Relaxed structures: Ia-3 Dy2O3(110) on Fm-3m GeTe(100)

2 cells of Dy2O3(110) on 9 of GeTe(100), with [1-1-1] along [01-3]; the film is strained by +3.3% and −2.6% in the plane and −0.2% along its normal. The learned potential PET-MAD placed the film on the substrate, for up to three pairs of terminations. DFT then relaxed up to 6 Å on each side of the interface, with the rest of the substrate held and the rest of the film rigid, and the same atoms of each slab alone.

The interface (80 Dy, 72 Ge, 120 O and 72 Te atoms), relaxed in r2SCAN+rVV10:
344
Lattice="4.2036 8.4071 0 -16.8142 4.2036 0 0 0 53.76" pbc="T T F"
Te -12.61 4.084 6.558
Te -8.406 4.084 6.558
Te -4.203 4.084 6.558
Te 0.001 4.084 6.558
Te -12.61 8.287 6.558
Te -8.406 8.287 6.558
Te -4.203 8.287 6.558
Te 0.001 8.287 6.558
Te -12.61 12.491 6.558
Ge -6.304 2.268 6.73
Ge -2.101 2.268 6.73
Ge -14.712 6.472 6.73
Ge -10.508 6.472 6.73
Ge -6.304 6.472 6.73
Ge -2.101 6.472 6.73
Ge 2.103 6.472 6.73
Ge -10.508 10.676 6.73
Ge -6.304 10.676 6.73
Ge -0.004 0.091 9.393
Ge -12.615 4.295 9.393
Ge -8.411 4.295 9.393
Ge -4.208 4.295 9.393
Ge -0.004 4.295 9.393
Ge -12.615 8.499 9.393
Ge -8.411 8.499 9.393
Ge -4.208 8.499 9.393
Ge -0.004 8.499 9.393
Te -6.305 2.001 9.512
Te -2.101 2.001 9.512
Te -14.712 6.205 9.512
Te -10.508 6.205 9.512
Te -6.305 6.205 9.512
Te -2.101 6.205 9.512
Te 2.103 6.205 9.512
Te -10.508 10.408 9.512
Te -6.305 10.408 9.512
Te 0 0 12.535
Ge -6.305 2.102 12.535
Ge -2.102 2.102 12.535
Te -12.611 4.204 12.535
Te -8.407 4.204 12.535
Te -4.204 4.204 12.535
Te 0 4.204 12.535
Ge -14.713 6.305 12.535
Ge -10.509 6.305 12.535
Ge -6.305 6.305 12.535
Ge -2.102 6.305 12.535
Ge 2.102 6.305 12.535
Te -12.611 8.407 12.535
Te -8.407 8.407 12.535
Te -4.204 8.407 12.535
Te 0 8.407 12.535
Ge -10.509 10.509 12.535
Ge -6.305 10.509 12.535
Ge 0 0 15.507
Te -6.305 2.102 15.507
Te -2.102 2.102 15.507
Ge -12.611 4.204 15.507
Ge -8.407 4.204 15.507
Ge -4.204 4.204 15.507
Ge 0 4.204 15.507
Te -14.713 6.305 15.507
Te -10.509 6.305 15.507
Te -6.305 6.305 15.507
Te -2.102 6.305 15.507
Te 2.102 6.305 15.507
Ge -12.611 8.407 15.507
Ge -8.407 8.407 15.507
Ge -4.204 8.407 15.507
Ge 0 8.407 15.507
Te -10.509 10.509 15.507
Te -6.305 10.509 15.507
Te 0 0 18.48
Ge -6.305 2.102 18.48
Ge -2.102 2.102 18.48
Te -12.611 4.204 18.48
Te -8.407 4.204 18.48
Te -4.204 4.204 18.48
Te 0 4.204 18.48
Ge -14.713 6.305 18.48
Ge -10.509 6.305 18.48
Ge -6.305 6.305 18.48
Ge -2.102 6.305 18.48
Ge 2.102 6.305 18.48
Te -12.611 8.407 18.48
Te -8.407 8.407 18.48
Te -4.204 8.407 18.48
Te 0 8.407 18.48
Ge -10.509 10.509 18.48
Ge -6.305 10.509 18.48
Ge 0 0 21.452
Te -6.305 2.102 21.452
Te -2.102 2.102 21.452
Ge -12.611 4.204 21.452
Ge -8.407 4.204 21.452
Ge -4.204 4.204 21.452
Ge 0 4.204 21.452
Te -14.713 6.305 21.452
Te -10.509 6.305 21.452
Te -6.305 6.305 21.452
Te -2.102 6.305 21.452
Te 2.102 6.305 21.452
Ge -12.611 8.407 21.452
Ge -8.407 8.407 21.452
Ge -4.204 8.407 21.452
Ge 0 8.407 21.452
Te -10.509 10.509 21.452
Te -6.305 10.509 21.452
Te -12.599 4.168 24.378
Te -8.395 4.212 24.404
Ge -14.581 6.36 24.352
Ge -10.538 6.407 24.366
Te -12.594 8.348 24.416
Te -4.196 8.421 24.403
Ge -10.484 10.643 24.353
Ge -6.228 10.707 24.406
Ge -2.159 2.222 24.537
Te -0.014 4.123 24.498
Te -4.192 4.204 24.514
Ge -6.294 6.505 24.525
Ge -2.158 6.494 24.491
Te -8.405 8.383 24.474
Te 0.014 8.364 24.476
Te -12.657 12.514 24.48
Ge -6.417 2.26 24.56
Ge 2.117 6.268 24.581
Ge -0.226 4.409 27.228
Ge -4.17 4.59 27.233
Te -14.804 5.819 27.227
Ge 3.855 8.332 27.22
Ge -0.104 8.65 27.185
Ge -8.459 8.386 27.265
Te -10.418 10.351 27.346
Te -6.258 2.174 27.39
Te 1.993 6.098 27.429
Te -6.249 6.332 27.371
Te -10.503 6.413 27.385
Te -2.091 6.37 27.446
Te -6.3 10.667 27.364
Te -2.16 2.011 27.476
Ge -4.282 8.882 28.023
Ge -8.896 4.409 28.394
Ge -13.268 3.951 28.621
Ge -13.683 7.866 28.643
O -4.558 9.156 29.898
O -14.913 7.383 29.998
O -14.404 3.75 30.112
Dy -5.168 3.872 30.143
O -9.746 4.411 30.149
O -4.014 5.776 30.193
Dy -11.548 10.219 30.221
Dy -16.188 5.266 30.285
Dy -10.967 6.29 30.433
O 0.649 6.562 30.43
Dy -5.725 7.156 30.415
Dy -0.435 8.398 30.373
Dy -6.228 10.606 30.532
Dy 0.127 4.495 30.621
O -5.853 1.828 30.666
O -0.883 2.463 30.695
O -12.188 8.149 30.691
O -7.296 8.683 30.659
O -12.954 11.698 30.744
O -6.722 5.174 30.761
O -9.508 6.746 31.939
O 0.995 8.923 31.93
Dy -3.266 9.416 31.86
O -4.065 3.75 32.043
Dy -13.801 7.336 31.999
O -1.725 7.743 32.035
O -10.385 10.111 32.032
Dy -8.378 4.776 32.103
O -12.228 5.624 32.089
Dy 2.108 6.976 32.065
O -8.998 2.586 32.212
Dy -13.626 3.806 32.232
Dy -3.141 5.899 32.161
O -1.312 4.696 32.295
O 1.558 4.728 32.329
O -15.171 5.511 32.276
O -4.681 7.608 32.344
O -7.626 10.975 32.252
Dy -2.239 2.54 32.393
Dy -8.564 8.825 32.394
O -6.832 5.146 33.709
O -13.1 11.453 33.718
O -6.447 1.686 33.775
Dy -10.942 6.503 33.811
O -12.693 7.995 33.813
Dy -0.466 8.624 33.765
O -0.657 2.512 33.996
Dy -5.175 3.617 34.005
Dy 0.076 4.708 34.045
O -6.988 8.802 33.982
Dy -11.483 9.937 34.045
Dy -6.205 10.952 34.025
O -9.661 4.721 34.061
O 0.863 6.88 34.061
Dy -16.202 4.948 34.274
O -3.952 5.537 34.3
Dy -5.671 7.033 34.287
O -9.844 8.381 34.347
O -10.234 11.866 34.289
O -3.543 2.079 34.357
Dy -8.049 4.736 35.646
Dy 2.46 6.838 35.646
O -1.401 4.618 35.734
O -11.964 5.944 35.715
O -1.456 8.046 35.715
O -7.707 10.923 35.734
O -9.018 2.572 35.805
O 1.491 4.674 35.805
Dy -1.956 2.425 35.903
Dy -13.502 7.647 35.874
Dy -8.261 8.731 35.903
Dy -2.993 9.749 35.874
O -6.236 3.489 36.035
O -14.907 5.829 35.964
O -4.398 7.93 35.964
O -12.541 9.794 36.035
O -0.838 0.469 36.076
Dy -13.333 4.154 36.13
Dy -2.825 6.255 36.13
O -7.143 6.775 36.076
O -3.54 1.944 37.435
O -9.845 8.25 37.435
Dy -10.434 2.796 37.521
O -9.219 4.847 37.537
Dy 0.074 4.897 37.521
O 1.29 6.949 37.537
O -4.343 5.489 37.638
O -10.648 11.794 37.638
Dy -16.206 5.202 37.754
Dy -10.95 6.251 37.754
Dy -5.697 7.303 37.754
Dy -0.441 8.353 37.754
O -0.746 2.811 37.873
O -7.052 9.117 37.873
Dy -5.159 3.402 37.987
O -12.682 7.655 37.97
Dy -11.464 9.707 37.987
O -2.173 9.757 37.97
O -12.056 4.252 38.073
O -1.547 6.354 38.073
Dy -2.263 2.045 39.379
O -14.757 5.728 39.432
O -4.248 7.83 39.432
Dy -8.569 8.35 39.379
O -0.689 0.368 39.547
O -9.359 2.71 39.474
O 1.15 4.811 39.474
O -6.994 6.673 39.547
Dy -13.639 3.775 39.606
Dy -8.398 4.858 39.634
Dy -3.13 5.876 39.606
Dy 2.111 6.96 39.634
O -6.577 3.625 39.703
O -12.882 9.931 39.703
O -3.686 3.682 39.774
O -9.937 6.557 39.793
O 0.571 8.659 39.793
O -9.991 9.988 39.774
Dy -13.85 7.771 39.862
Dy -3.341 9.872 39.862
Dy 0.59 1.248 41.227
O -1.155 2.745 41.227
O -12.055 4.1 41.157
O -1.546 6.202 41.157
Dy -5.716 7.553 41.227
O -7.46 9.05 41.227
O -12.241 7.755 41.424
O -1.732 9.857 41.424
Dy -5.17 3.626 41.483
Dy 0.085 4.676 41.483
O -4.407 5.801 41.544
Dy -11.476 9.932 41.483
Dy -6.221 10.981 41.483
O -10.712 12.107 41.544
O -9.186 4.505 41.737
Dy -10.93 6.002 41.739
O 1.322 6.607 41.737
Dy -0.421 8.104 41.739
O -15.101 7.354 41.808
O -4.592 9.456 41.808
Dy -13.281 3.69 43.106
Dy -2.772 5.792 43.106
O -0.421 0.665 43.163
O -6.669 3.569 43.182
O -6.727 6.97 43.163
O -12.975 9.874 43.182
Dy -1.944 2.393 43.309
O -3.762 3.61 43.25
Dy -8.249 8.698 43.309
O -10.067 9.915 43.25
O -9.65 6.884 43.421
Dy -13.519 7.665 43.363
O 0.859 8.986 43.421
Dy -3.01 9.766 43.363
O -0.955 4.548 43.534
O -12.389 5.738 43.52
O -1.88 7.84 43.52
O -7.26 10.854 43.534
Dy -8.097 5.217 43.551
Dy 2.412 7.319 43.551
O -14.517 3.768 44.939
O -4.008 5.869 44.939
O -15.134 7.169 44.918
O -4.625 9.271 44.918
Dy -5.2 3.805 44.976
Dy -11.505 10.111 44.976
O -9.599 4.455 45.131
O 0.91 6.557 45.131
Dy -16.233 5.176 45.247
Dy -5.724 7.278 45.247
O -6.044 1.754 45.331
Dy -10.979 6.292 45.318
O -12.35 8.059 45.331
Dy -0.47 8.394 45.318
O -1.17 2.381 45.415
O -7.476 8.686 45.415
Dy 0.071 4.467 45.587
O -6.816 5.263 45.571
Dy -6.234 10.773 45.587
O -13.122 11.569 45.571
O -12.414 5.526 46.733
O -1.905 7.628 46.733
Dy -13.938 7.168 46.769
Dy -3.429 9.27 46.769
O -4.092 3.732 46.872
Dy -8.412 4.798 46.907
Dy 2.096 6.9 46.907
O -10.397 10.037 46.872
Dy -13.683 3.788 46.96
Dy -3.174 5.89 46.96
O -9.385 6.746 46.967
O 1.123 8.847 46.967
Dy -2.393 2.558 47.16
O -8.726 2.704 47.198
O -1.419 4.525 47.172
O 1.783 4.805 47.198
O -15.227 5.396 47.203
O -4.718 7.497 47.203
Dy -8.698 8.863 47.16
O -7.724 10.831 47.172

The strained slab of Ia-3 Dy2O3(110) alone (80 Dy and 120 O atoms), relaxed in r2SCAN+rVV10:
200
Lattice="4.2036 8.4071 0 -16.8142 4.2036 0 0 0 30.24" pbc="T T F"
O -15.125 7.137 6.547
O -4.616 9.239 6.547
O -14.463 3.695 6.628
O -3.955 5.797 6.628
Dy -5.142 3.947 6.754
O -9.886 4.383 6.757
O 0.623 6.485 6.757
Dy -11.447 10.253 6.754
O -5.791 1.812 6.891
Dy -16.116 5.235 6.932
Dy -5.608 7.337 6.932
O -12.096 8.118 6.891
Dy -10.898 6.25 6.958
Dy -0.389 8.352 6.958
O -1.032 2.383 7.094
Dy 0.161 4.371 7.1
O -7.338 8.689 7.094
Dy -6.145 10.676 7.1
O -6.696 5.254 7.202
O -13.002 11.56 7.202
Dy -13.749 7.351 8.257
Dy -3.24 9.453 8.257
O -12.204 5.655 8.538
O -9.495 6.762 8.455
O -1.696 7.757 8.538
O 1.014 8.864 8.455
O -4.072 3.765 8.569
Dy -8.38 4.795 8.555
Dy 2.129 6.896 8.555
O -10.377 10.07 8.569
Dy -13.605 3.797 8.664
Dy -3.096 5.899 8.664
O -8.93 2.601 8.775
O -1.299 4.651 8.795
O 1.579 4.703 8.774
O -7.604 10.956 8.795
Dy -2.222 2.519 8.895
O -15.126 5.506 8.853
O -4.617 7.608 8.853
Dy -8.528 8.824 8.895
O -6.798 5.132 10.196
O -13.103 11.437 10.196
O -6.392 1.688 10.257
Dy -10.952 6.507 10.302
O -12.697 7.994 10.257
Dy -0.443 8.609 10.302
O -0.647 2.48 10.482
Dy 0.12 4.658 10.537
O -6.953 8.785 10.482
Dy -6.186 10.963 10.537
Dy -5.16 3.612 10.55
O -9.639 4.732 10.558
O 0.87 6.834 10.558
Dy -11.465 9.918 10.55
Dy -16.16 4.922 10.787
O -3.909 5.539 10.787
Dy -5.651 7.024 10.787
O -10.214 11.845 10.787
O -3.522 2.061 10.858
O -9.828 8.366 10.858
Dy -8.03 4.722 12.144
Dy 2.479 6.824 12.144
O -1.382 4.604 12.232
O -11.945 5.93 12.214
O -1.436 8.032 12.214
O -7.688 10.909 12.232
O -8.998 2.558 12.303
O 1.511 4.66 12.303
Dy -1.937 2.412 12.402
Dy -13.482 7.633 12.373
Dy -8.242 8.717 12.402
Dy -2.974 9.735 12.373
O -6.217 3.475 12.533
O -14.887 5.815 12.462
O -4.378 7.917 12.462
O -12.522 9.781 12.533
O -0.819 0.456 12.574
Dy -13.314 4.14 12.629
Dy -2.805 6.242 12.629
O -7.124 6.761 12.574
O -3.521 1.931 13.933
O -9.826 8.236 13.933
Dy -10.415 2.782 14.02
O -9.2 4.833 14.036
Dy 0.094 4.884 14.02
O 1.309 6.935 14.036
O -4.323 5.475 14.136
O -10.629 11.78 14.136
Dy -16.187 5.188 14.253
Dy -10.931 6.238 14.253
Dy -5.678 7.29 14.253
Dy -0.422 8.339 14.253
O -0.727 2.798 14.371
O -7.032 9.103 14.371
Dy -5.14 3.389 14.485
O -12.663 7.642 14.468
Dy -11.445 9.694 14.485
O -2.154 9.743 14.468
O -12.037 4.238 14.571
O -1.528 6.34 14.571
Dy -2.244 2.031 15.877
O -14.738 5.714 15.931
O -4.229 7.816 15.931
Dy -8.55 8.336 15.877
O -0.67 0.354 16.045
O -9.34 2.696 15.972
O 1.169 4.798 15.972
O -6.975 6.66 16.045
Dy -13.62 3.761 16.104
Dy -8.379 4.845 16.132
Dy -3.111 5.863 16.104
Dy 2.13 6.946 16.132
O -6.558 3.612 16.201
O -12.863 9.917 16.201
O -3.667 3.669 16.273
O -9.918 6.543 16.291
O 0.591 8.645 16.291
O -9.972 9.974 16.273
Dy -13.831 7.757 16.36
Dy -3.322 9.859 16.36
Dy 0.609 1.234 17.725
O -1.136 2.731 17.725
O -12.036 4.086 17.656
O -1.527 6.188 17.656
Dy -5.696 7.539 17.725
O -7.441 9.037 17.725
O -12.221 7.741 17.923
O -1.712 9.843 17.923
Dy -5.151 3.613 17.982
Dy 0.104 4.662 17.981
O -4.388 5.788 18.042
Dy -11.456 9.918 17.982
Dy -6.201 10.967 17.981
O -10.693 12.093 18.042
O -9.167 4.492 18.236
Dy -10.911 5.988 18.237
O 1.342 6.593 18.236
Dy -0.402 8.09 18.237
O -15.081 7.341 18.307
O -4.573 9.443 18.307
Dy -13.262 3.676 19.604
Dy -2.753 5.778 19.604
O -0.402 0.651 19.662
O -6.65 3.555 19.68
O -3.743 3.596 19.749
O -6.707 6.957 19.662
O -12.956 9.861 19.68
O -10.048 9.902 19.749
Dy -1.924 2.379 19.808
Dy -8.23 8.685 19.808
O -9.631 6.87 19.919
Dy -13.5 7.651 19.861
O 0.878 8.972 19.919
Dy -2.991 9.753 19.861
O -0.936 4.535 20.032
Dy -8.078 5.203 20.05
O -12.37 5.724 20.019
Dy 2.431 7.305 20.05
O -1.861 7.826 20.019
O -7.241 10.84 20.032
O -14.498 3.754 21.437
O -3.989 5.856 21.437
O -15.115 7.155 21.416
O -4.606 9.257 21.416
Dy -5.181 3.792 21.475
Dy -11.486 10.097 21.475
O -9.58 4.442 21.629
O 0.929 6.543 21.629
Dy -16.214 5.162 21.746
Dy -5.705 7.264 21.746
O -6.025 1.74 21.83
Dy -10.96 6.278 21.817
O -12.33 8.045 21.83
Dy -0.451 8.38 21.817
O -1.151 2.367 21.914
O -7.457 8.673 21.914
Dy 0.09 4.454 22.086
O -6.797 5.249 22.069
Dy -6.215 10.759 22.086
O -13.102 11.555 22.069
O -12.395 5.513 23.232
O -1.886 7.614 23.232
Dy -13.919 7.154 23.267
Dy -3.41 9.256 23.267
O -4.073 3.719 23.371
Dy -8.393 4.785 23.405
Dy 2.116 6.886 23.405
O -10.378 10.024 23.371
Dy -13.664 3.775 23.459
Dy -3.155 5.877 23.459
O -9.366 6.732 23.466
O 1.143 8.834 23.466
Dy -2.374 2.544 23.659
O -8.707 2.69 23.696
O -1.4 4.512 23.671
O 1.802 4.792 23.696
O -15.208 5.382 23.701
O -4.699 7.484 23.701
Dy -8.679 8.849 23.659
O -7.705 10.817 23.671

The interface (80 Dy, 72 Ge, 120 O and 72 Te atoms), relaxed in r2SCAN+rVV10:
344
Lattice="4.2036 8.4071 0 -16.8142 4.2036 0 0 0 56" pbc="T T F"
Te -12.61 4.084 7.616
Te -8.406 4.084 7.616
Te -4.203 4.084 7.616
Te 0.001 4.084 7.616
Te -12.61 8.287 7.616
Te -8.406 8.287 7.616
Te -4.203 8.287 7.616
Te 0.001 8.287 7.616
Te -12.61 12.491 7.616
Ge -6.304 2.268 7.788
Ge -2.101 2.268 7.788
Ge -14.712 6.472 7.788
Ge -10.508 6.472 7.788
Ge -6.304 6.472 7.788
Ge -2.101 6.472 7.788
Ge 2.103 6.472 7.788
Ge -10.508 10.676 7.788
Ge -6.304 10.676 7.788
Ge -0.004 0.091 10.45
Ge -12.615 4.295 10.45
Ge -8.411 4.295 10.45
Ge -4.208 4.295 10.45
Ge -0.004 4.295 10.45
Ge -12.615 8.499 10.45
Ge -8.411 8.499 10.45
Ge -4.208 8.499 10.45
Ge -0.004 8.499 10.45
Te -6.305 2.001 10.569
Te -2.101 2.001 10.569
Te -14.712 6.205 10.569
Te -10.508 6.205 10.569
Te -6.305 6.205 10.569
Te -2.101 6.205 10.569
Te 2.103 6.205 10.569
Te -10.508 10.408 10.569
Te -6.305 10.408 10.569
Te 0 0 13.592
Ge -6.305 2.102 13.592
Ge -2.102 2.102 13.592
Te -12.611 4.204 13.592
Te -8.407 4.204 13.592
Te -4.204 4.204 13.592
Te 0 4.204 13.592
Ge -14.713 6.305 13.592
Ge -10.509 6.305 13.592
Ge -6.305 6.305 13.592
Ge -2.102 6.305 13.592
Ge 2.102 6.305 13.592
Te -12.611 8.407 13.592
Te -8.407 8.407 13.592
Te -4.204 8.407 13.592
Te 0 8.407 13.592
Ge -10.509 10.509 13.592
Ge -6.305 10.509 13.592
Ge 0 0 16.565
Te -6.305 2.102 16.565
Te -2.102 2.102 16.565
Ge -12.611 4.204 16.565
Ge -8.407 4.204 16.565
Ge -4.204 4.204 16.565
Ge 0 4.204 16.565
Te -14.713 6.305 16.565
Te -10.509 6.305 16.565
Te -6.305 6.305 16.565
Te -2.102 6.305 16.565
Te 2.102 6.305 16.565
Ge -12.611 8.407 16.565
Ge -8.407 8.407 16.565
Ge -4.204 8.407 16.565
Ge 0 8.407 16.565
Te -10.509 10.509 16.565
Te -6.305 10.509 16.565
Te 0 0 19.537
Ge -6.305 2.102 19.537
Ge -2.102 2.102 19.537
Te -12.611 4.204 19.537
Te -8.407 4.204 19.537
Te -4.204 4.204 19.537
Te 0 4.204 19.537
Ge -14.713 6.305 19.537
Ge -10.509 6.305 19.537
Ge -6.305 6.305 19.537
Ge -2.102 6.305 19.537
Ge 2.102 6.305 19.537
Te -12.611 8.407 19.537
Te -8.407 8.407 19.537
Te -4.204 8.407 19.537
Te 0 8.407 19.537
Ge -10.509 10.509 19.537
Ge -6.305 10.509 19.537
Ge 0 0 22.509
Te -6.305 2.102 22.509
Te -2.102 2.102 22.509
Ge -12.611 4.204 22.509
Ge -8.407 4.204 22.509
Ge -4.204 4.204 22.509
Ge 0 4.204 22.509
Te -14.713 6.305 22.509
Te -10.509 6.305 22.509
Te -6.305 6.305 22.509
Te -2.102 6.305 22.509
Te 2.102 6.305 22.509
Ge -12.611 8.407 22.509
Ge -8.407 8.407 22.509
Ge -4.204 8.407 22.509
Ge 0 8.407 22.509
Te -10.509 10.509 22.509
Te -6.305 10.509 22.509
Te -12.606 4.221 25.458
Te -4.189 4.23 25.527
Te -8.399 4.27 25.506
Ge -14.619 6.152 25.464
Ge -10.594 6.19 25.504
Ge -6.261 6.203 25.54
Te -12.614 8.406 25.452
Te -8.4 8.458 25.525
Te -4.199 8.465 25.516
Ge -10.534 10.34 25.521
Ge -6.344 10.459 25.501
Te 0.002 0.002 25.557
Ge -6.277 1.998 25.62
Te 0.001 4.201 25.58
Ge 2.134 6.101 25.619
Te -0.001 8.41 25.588
Ge -2.089 1.907 25.687
Ge -2.082 6.182 25.699
Ge -0.024 3.905 28.33
Ge -8.341 4.048 28.274
Ge -4.092 3.977 28.265
Ge -8.37 8.288 28.316
Ge -4.242 8.431 28.254
Ge -12.586 12.363 28.312
Te -6.301 2.122 28.366
Te -6.312 6.374 28.38
Ge -0.069 8.059 28.387
Te -10.555 10.527 28.368
Te -6.237 10.6 28.392
Te -2.121 2.07 28.49
Te -2.153 6.288 28.458
Te -14.658 6.358 28.468
Te -10.403 6.423 28.454
Te 2.089 6.286 28.595
Ge -12.503 8.328 29.081
Ge -12.742 4.282 29.826
O -12.296 8.332 30.985
O -13.967 3.881 31.236
O -11.428 4.799 31.15
Dy -15.762 5.516 31.222
Dy -5.197 7.441 31.246
O -6.003 2.008 31.315
O -0.647 7.089 31.28
Dy 0.253 5.16 31.383
Dy -11.263 10.42 31.438
Dy -10.251 2.856 31.496
O -0.187 2.996 31.508
Dy -5.069 4.068 31.483
O -3.707 5.863 31.52
O -3.344 2.835 31.63
Dy -10.426 7.026 31.613
O -6.467 9.193 31.645
O -6.493 5.877 31.748
O -9.656 9.063 31.683
Dy -0.025 9.182 31.655
O -12.609 12.181 31.732
O 1.869 5.429 32.787
O -8.691 3.327 32.853
O -14.547 6.139 32.94
Dy -2.296 6.769 32.877
Dy -12.803 4.681 33.017
O -4.036 8.277 32.96
Dy -1.799 2.847 33.098
O -2.517 0.664 33.163
Dy -7.023 1.784 33.21
O -0.952 5.027 33.233
O -8.894 6.906 33.166
Dy -13.373 8.117 33.167
Dy -8.055 9.043 33.172
O -11.527 2.888 33.268
O -11.689 6.617 33.409
Dy -7.529 5.205 33.523
Dy 2.973 7.346 33.46
O -1.165 8.74 33.535
O -12.104 9.963 33.461
O -5.827 3.715 33.55
Dy 0.586 4.989 34.835
O -3.228 2.789 34.926
Dy -9.908 2.863 34.871
O -13.812 4.096 34.901
O -3.269 6.217 34.897
O -9.555 9.065 34.936
O -0.341 2.852 34.994
O -6.665 9.139 35.009
Dy -15.38 5.801 35.066
Dy -10.116 6.898 35.101
Dy -4.829 7.9 35.053
Dy 0.411 9.016 35.085
O -6.258 6.112 35.181
O -14.368 7.959 35.161
O -3.919 10.068 35.242
O -12.547 12.385 35.154
Dy -4.65 4.432 35.316
O -9.044 4.934 35.291
O 1.518 7.028 35.252
Dy -10.982 10.698 35.322
O -11.7 6.407 36.615
O -1.191 8.509 36.615
O -11.074 3.005 36.718
Dy -1.78 3.055 36.702
O -0.565 5.106 36.718
Dy -8.085 9.36 36.702
O -6.197 3.646 36.818
O -12.503 9.952 36.818
Dy -12.805 4.409 36.935
Dy -7.552 5.461 36.935
Dy -2.296 6.511 36.935
Dy 2.957 7.563 36.935
O -2.601 0.969 37.053
O -8.906 7.274 37.053
O -14.537 5.813 37.15
Dy -13.319 7.865 37.167
O -4.028 7.915 37.15
Dy -2.81 9.967 37.167
O -3.402 4.511 37.253
O -9.707 10.817 37.253
O -6.103 5.987 38.613
Dy -10.423 6.508 38.559
Dy 0.085 8.61 38.559
O -12.408 12.293 38.613
O -0.705 2.969 38.654
O -8.849 4.831 38.727
O 1.66 6.933 38.727
O -7.01 9.274 38.654
Dy -10.253 3.016 38.814
Dy -4.985 4.034 38.786
Dy 0.256 5.117 38.814
Dy -11.29 10.339 38.786
O -14.737 8.088 38.883
O -4.228 10.19 38.883
O -5.54 1.84 38.955
O -11.792 4.715 38.974
Dy -15.704 5.928 39.043
O -1.283 6.816 38.974
Dy -5.195 8.03 39.043
O -11.846 8.145 38.955
O -3.401 4.359 40.338
O -9.706 10.665 40.338
O -3.009 0.902 40.407
Dy -7.57 5.71 40.407
O -9.315 7.208 40.407
Dy 2.939 7.812 40.407
O -14.095 5.913 40.605
O -3.586 8.014 40.605
Dy -7.025 1.784 40.664
Dy -1.77 2.833 40.663
O -6.261 3.959 40.724
Dy -13.33 8.089 40.664
Dy -8.075 9.139 40.663
O -12.567 10.264 40.724
Dy -12.785 4.16 40.919
O -0.532 4.764 40.918
Dy -2.276 6.261 40.919
O -6.837 11.07 40.918
O -0.141 1.308 40.989
O -6.446 7.614 40.989
Dy -4.649 3.944 42.284
Dy -10.954 10.25 42.284
O -5.618 1.78 42.443
O -8.565 5.152 42.353
O 1.944 7.254 42.353
O -14.816 8.03 42.372
O -11.923 8.086 42.443
O -4.307 10.132 42.372
Dy -15.37 5.838 42.541
Dy -10.102 6.856 42.512
Dy -4.861 7.939 42.541
Dy 0.407 8.957 42.512
O -11.507 5.037 42.602
O -0.998 7.139 42.602
O -2.836 2.697 42.672
O -14.252 3.881 42.714
O -3.743 5.983 42.714
O -9.142 9.003 42.672
Dy -9.934 3.362 42.768
Dy 0.575 5.464 42.768
O -0.147 1.173 44.063
O -6.452 7.478 44.063
Dy -7.03 2.01 44.167
O -5.82 4.058 44.172
Dy -13.335 8.316 44.167
O -12.125 10.363 44.172
O -0.937 4.691 44.297
O -7.242 10.997 44.297
Dy -12.791 4.409 44.388
Dy -7.562 5.458 44.378
Dy -2.282 6.511 44.388
Dy 2.947 7.56 44.378
O -14.146 6.228 44.484
O -3.637 8.33 44.484
Dy -1.757 2.599 44.598
O -9.29 6.869 44.643
Dy -8.062 8.904 44.598
O 1.218 8.97 44.643
O -8.671 3.453 44.728
O 1.838 5.554 44.728
Dy -15.624 5.482 46.027
Dy -5.116 7.584 46.027
O -5.899 1.921 46.102
O -14.11 3.799 46.139
O -11.351 4.94 46.113
O -3.601 5.901 46.139
O -0.842 7.042 46.113
O -12.204 8.227 46.102
Dy -4.972 4.088 46.286
Dy -11.277 10.393 46.286
O -3.153 2.82 46.39
O -0.307 2.883 46.431
Dy -10.25 2.993 46.36
Dy 0.259 5.095 46.36
O -6.546 5.77 46.396
O -9.458 9.125 46.39
O -6.612 9.188 46.431
O -12.851 12.075 46.396
Dy -10.386 6.961 46.68
Dy 0.123 9.063 46.68
O -14.492 6.24 47.739
O -3.983 8.341 47.739
O -8.61 3.399 47.76
Dy -12.78 4.766 47.815
O 1.899 5.5 47.76
Dy -2.271 6.867 47.815
Dy -6.959 1.793 48
Dy -1.75 2.853 47.98
Dy -13.265 8.098 48
Dy -8.055 9.159 47.98
O -2.328 0.723 48.177
O -1.304 4.943 48.16
Dy -7.51 5.14 48.208
O -8.633 7.028 48.177
Dy 2.998 7.242 48.208
O -7.609 11.248 48.16
O -5.825 3.783 48.321
O -12.131 10.088 48.321
O -11.755 6.588 48.379
O -1.246 8.69 48.379
